Relaxed structures from a DFT study of an adlayer of SiF on Si-terminated ZrSi2(021) (axes c < a < b)

They can include metastable forms and reference structures, such as a clean host or a free molecule. Learned potentials proposed many of the starting structures, and made any amorphous part.

A slab (F13Si49Zr18), relaxed in rev-vdW-DF2 with the first 30 atoms held:
80
Lattice="9.9472 0 0 -3.7619 9.2084 0 0 0 27.5" pbc="T T F"
Si 2.498 0.55 6
Si 4.559 3.619 6
Si 6.621 6.689 6
Si 7.399 1.712 6.352
Si -0.487 4.781 6.352
Si 1.575 7.851 6.352
Zr 9.669 0.187 7.045
Zr 1.783 3.256 7.045
Zr 3.845 6.326 7.045
Zr 4.782 1.242 7.301
Zr 6.844 4.311 7.301
Zr -1.041 7.381 7.301
Si -0.833 2.787 7.993
Si 1.229 5.856 7.993
Si 3.291 8.926 7.993
Si 2.007 0.879 8.345
Si 4.068 3.949 8.345
Si 6.13 7.018 8.345
Si 5.917 2.707 9.291
Si -1.969 5.777 9.291
Si 0.093 8.846 9.291
Si 8.756 0.8 9.642
Si 0.871 3.869 9.642
Si 2.932 6.939 9.642
Zr 3.141 2.345 10.335
Zr 5.202 5.414 10.335
Zr -2.683 8.484 10.335
Zr 6.14 0.33 10.591
Zr 8.202 3.4 10.591
Zr 0.316 6.469 10.591
Si 0.528 1.904 11.291
Si 2.578 4.946 11.327
Si 4.632 8.015 11.298
Si 5.443 3.029 11.63
Si -2.448 6.076 11.6
Si -0.386 9.17 11.615
Si 7.271 1.807 12.643
Si -0.617 4.875 12.615
Si 1.453 7.917 12.565
Si -3.589 9.108 12.843
Si 2.226 2.959 12.88
Si 4.302 6 13.125
Zr 6.607 4.48 13.543
Zr -1.351 7.55 13.503
Zr 4.492 1.468 13.604
Zr -0.332 2.482 13.964
Zr 1.642 5.526 14.031
Zr 3.694 8.651 13.956
Si 6.051 7.151 14.56
Si 1.945 0.847 14.676
Si 4.055 4.033 14.724
Si 0.863 8.209 14.816
Si -1.076 5.095 14.941
Si 6.846 2.149 15.052
Si 9.578 0.25 15.463
Si 1.638 3.358 15.71
Si 2.644 7.003 16.072
Si 4.56 1.152 16.388
Si 6.792 0.178 16.501
Si -0.58 3.255 16.782
Si 0.661 5.335 16.838
Si 6.466 6.389 16.832
Si 5.094 4.47 16.893
Si -1.258 9.137 17.038
F -0.045 0.137 17.05
F 2.4 2.838 17.055
F 3.762 6.463 17.142
Si 7.081 3.304 17.286
Si -1.212 6.754 17.428
Si 1.061 8.153 17.394
F 4.63 1.982 17.797
F 7.562 0.384 17.899
F -0.134 2.486 18.143
F 5.973 7.124 18.191
F 4.371 4.426 18.325
F 1.472 5.313 18.257
F 2.137 0.518 18.482
F 7.007 2.847 18.82
F -1.275 6.549 19.032
F 1.225 8.266 18.982

A slab (F13Si49Zr18), relaxed in rev-vdW-DF2 with the first 30 atoms held:
80
Lattice="9.9472 0 0 -3.7619 9.2084 0 0 0 27.5" pbc="T T F"
Si 2.498 0.55 6
Si 4.559 3.619 6
Si 6.621 6.689 6
Si 7.399 1.712 6.352
Si -0.487 4.781 6.352
Si 1.575 7.851 6.352
Zr 9.669 0.187 7.045
Zr 1.783 3.256 7.045
Zr 3.845 6.326 7.045
Zr 4.782 1.242 7.301
Zr 6.844 4.311 7.301
Zr -1.041 7.381 7.301
Si -0.833 2.787 7.993
Si 1.229 5.856 7.993
Si 3.291 8.926 7.993
Si 2.007 0.879 8.345
Si 4.068 3.949 8.345
Si 6.13 7.018 8.345
Si 5.917 2.707 9.291
Si -1.969 5.777 9.291
Si 0.093 8.846 9.291
Si 8.756 0.8 9.642
Si 0.871 3.869 9.642
Si 2.932 6.939 9.642
Zr 3.141 2.345 10.335
Zr 5.202 5.414 10.335
Zr -2.683 8.484 10.335
Zr 6.14 0.33 10.591
Zr 8.202 3.4 10.591
Zr 0.316 6.469 10.591
Si 0.504 1.874 11.293
Si 2.601 4.951 11.313
Si 4.641 7.995 11.314
Si 5.434 3.024 11.642
Si -2.446 6.083 11.61
Si -0.359 9.165 11.639
Si 1.53 7.876 12.545
Si 7.264 1.794 12.613
Si -0.591 4.875 12.612
Si 2.181 2.968 12.772
Si -3.603 9.106 12.845
Si 4.369 6.003 13.143
Zr 6.662 4.455 13.566
Zr -1.297 7.548 13.56
Zr 4.484 1.434 13.691
Zr -0.366 2.49 14.018
Zr 3.757 8.653 14.011
Zr 1.705 5.498 14.058
Si 1.823 0.828 14.522
Si 4.18 4.013 14.791
Si 6.15 7.051 14.776
Si 1.03 8.141 14.795
Si 6.946 2.059 14.922
Si -0.962 5.117 14.921
Si 2.066 3.068 15.398
Si 9.588 0.189 15.588
Si 2.868 7.015 16.062
Si -1.008 8.475 16.252
Si 4.407 0.937 16.763
Si -0.819 2.96 16.772
Si 0.865 5.549 16.789
Si 6.776 0.204 16.88
F 2.294 2.696 16.963
Si 5.171 4.116 16.989
Si 6.467 6.1 17.024
F 3.925 6.39 17.146
F 9.635 0.124 17.197
Si 1.089 7.822 17.501
Si 6.888 2.588 17.551
Si -1.378 5.166 17.596
F -1.851 8.209 17.624
F -0.004 2.496 18.093
F 1.666 4.927 18.054
F 4.11 1.459 18.27
F 4.276 4.14 18.321
F 3.61 8.953 18.325
F 6.062 6.847 18.388
F 1.083 7.853 19.099
F 6.908 2.592 19.162
F -1.311 5.194 19.202

A slab (F13Si49Zr18), relaxed in rev-vdW-DF2 with the first 30 atoms held:
80
Lattice="9.9472 0 0 -3.7619 9.2084 0 0 0 27.5" pbc="T T F"
Si 2.498 0.55 6
Si 4.559 3.619 6
Si 6.621 6.689 6
Si 7.399 1.712 6.352
Si -0.487 4.781 6.352
Si 1.575 7.851 6.352
Zr 9.669 0.187 7.045
Zr 1.783 3.256 7.045
Zr 3.845 6.326 7.045
Zr 4.782 1.242 7.301
Zr 6.844 4.311 7.301
Zr -1.041 7.381 7.301
Si -0.833 2.787 7.993
Si 1.229 5.856 7.993
Si 3.291 8.926 7.993
Si 2.007 0.879 8.345
Si 4.068 3.949 8.345
Si 6.13 7.018 8.345
Si 5.917 2.707 9.291
Si -1.969 5.777 9.291
Si 0.093 8.846 9.291
Si 8.756 0.8 9.642
Si 0.871 3.869 9.642
Si 2.932 6.939 9.642
Zr 3.141 2.345 10.335
Zr 5.202 5.414 10.335
Zr -2.683 8.484 10.335
Zr 6.14 0.33 10.591
Zr 8.202 3.4 10.591
Zr 0.316 6.469 10.591
Si 0.512 1.894 11.291
Si 2.584 4.939 11.286
Si 4.632 8.008 11.294
Si 5.451 3.017 11.646
Si -2.472 6.072 11.611
Si -0.38 9.175 11.613
Si 1.486 7.92 12.508
Si 7.291 1.8 12.614
Si -0.656 4.897 12.643
Si -3.593 9.131 12.829
Si 2.273 2.975 13.015
Si 4.36 6.005 13.108
Zr -1.35 7.579 13.519
Zr 4.517 1.395 13.609
Zr 6.624 4.43 13.585
Zr 1.664 5.552 13.86
Zr -0.373 2.526 13.969
Zr 3.702 8.654 13.968
Si 1.853 0.92 14.475
Si 4.007 4.003 14.622
Si 6.064 7.095 14.672
Si 0.985 8.098 14.756
Si 6.952 2.018 15.047
Si -1.08 5.279 15.034
Si 9.531 0.305 15.474
Si 1.096 4.086 16.02
Si 2.636 6.789 16.049
Si -1.126 8.452 16.133
Si 4.346 0.977 16.532
Si 2.777 9.128 16.588
F 2.11 3.036 16.789
Si -0.978 3.066 16.77
Si 4.695 4.3 16.929
Si 5.999 6.249 16.904
F 9.744 0.31 17.058
Si 6.59 2.929 17.233
F 3.182 5.957 17.4
Si 0.871 7.698 17.443
F -1.977 8.109 17.494
Si 0.203 5.385 17.803
Si 7.835 5.16 17.872
F 7.376 0.016 17.959
F 3.856 1.495 17.981
F 5.468 7.208 18.084
F -0.478 2.49 18.204
F 4.102 4.002 18.396
F 6.561 2.342 18.728
F 0.954 8.158 18.981
F 0.865 5.006 19.217
F 7.378 4.992 19.411
